Relaxed structures: I41md NbAs(103) on I41md TaAs(103)

1 cell of NbAs(103) on 1 of TaAs(103), with [010] along [010]; the film is strained by −0.4% and −0.5% in the plane and +0.5% along its normal. The learned potential PET-MAD placed the film on the substrate, for up to three pairs of terminations. DFT then relaxed up to 6 Å on each side of the interface, with the rest of the substrate held and the rest of the film rigid, and the same atoms of each slab alone.

The interface (20 As, 10 Nb and 10 Ta atoms), relaxed in r2SCAN+rVV10:
40
Lattice="3.4374 0 0 -1.7187 7.7868 0 0 0 38.4" pbc="T T F"
As -0.001 0.533 7.091
Ta 1.719 2.398 7.492
Ta 1.717 5.934 7.787
As 0 4.126 8.168
Ta 1.719 0.267 9.281
Ta 1.718 3.514 10.127
As 1.718 6.179 10.232
As 0 1.625 10.796
Ta 0 5.689 12.095
Ta 1.719 1.227 12.739
As 1.719 3.83 12.746
As 1.719 7.154 13.39
Ta -0.001 3.41 14.666
As 1.716 1.54 15.311
Ta -0.001 6.706 15.323
As 1.717 4.842 16.007
Ta -0.002 1.099 17.198
Ta 0 4.458 17.944
As -0.003 7.043 17.891
As 1.714 2.601 18.548
As 0.013 0.554 19.887
As 0.011 3.896 20.537
Nb 0.009 6.476 20.476
Nb 1.73 2.061 21.236
As 1.731 6.123 22.427
As 0.013 1.633 23.138
Nb 0.012 4.261 23.118
Nb 0.012 7.552 23.787
As 1.731 3.823 25.061
Nb 0.013 1.963 25.722
As 1.729 7.141 25.721
Nb 0.011 5.28 26.383
As 1.731 1.568 27.675
As 1.728 4.803 28.277
Nb 1.731 7.467 28.333
Nb 0.011 2.929 29.163
As 0.014 6.912 30.277
Nb 1.731 5.132 30.733
Nb 0.012 0.826 31.041
As 1.732 2.722 31.342

The slab of I41md TaAs(103) alone (10 As and 10 Ta atoms), relaxed in r2SCAN+rVV10:
20
Lattice="3.4374 0 0 -1.7187 7.7868 0 0 0 25.6" pbc="T T F"
As -0.001 0.533 7.073
Ta 1.719 2.398 7.475
Ta 1.717 5.934 7.769
As 0 4.126 8.15
Ta 1.719 0.267 9.263
Ta 1.718 3.514 10.109
As 1.718 6.179 10.214
As 0 1.625 10.778
Ta 0 5.689 12.078
Ta 1.719 1.227 12.722
As 1.719 3.83 12.728
As 1.719 7.154 13.372
Ta -0.001 3.396 14.648
As 1.719 1.542 15.327
Ta 0.002 6.751 15.316
As 1.719 4.894 15.874
Ta -0.002 1.077 17.246
Ta -0.003 4.352 17.674
As 0.004 6.968 17.957
As 1.716 2.663 18.576

The strained slab of I41md NbAs(103) alone (10 As and 10 Nb atoms), relaxed in r2SCAN+rVV10:
20
Lattice="3.4374 0 0 -1.7187 7.7868 0 0 0 25.6" pbc="T T F"
As 0.003 0.45 7.029
As 0.001 3.943 7.624
Nb 0.005 6.534 7.88
Nb 1.724 2.052 8.312
As 1.721 6.05 9.721
As 0.003 1.603 10.257
Nb 0.001 4.19 10.272
Nb 0.003 7.54 10.954
As 1.723 3.778 12.222
Nb 0.005 1.918 12.883
As 1.721 7.096 12.882
Nb 0.002 5.235 13.544
As 1.722 1.523 14.835
As 1.719 4.758 15.437
Nb 1.723 7.422 15.493
Nb 0.002 2.884 16.324
As 0.005 6.867 17.438
Nb 1.722 5.087 17.894
Nb 0.004 0.781 18.202
As 1.723 2.677 18.503
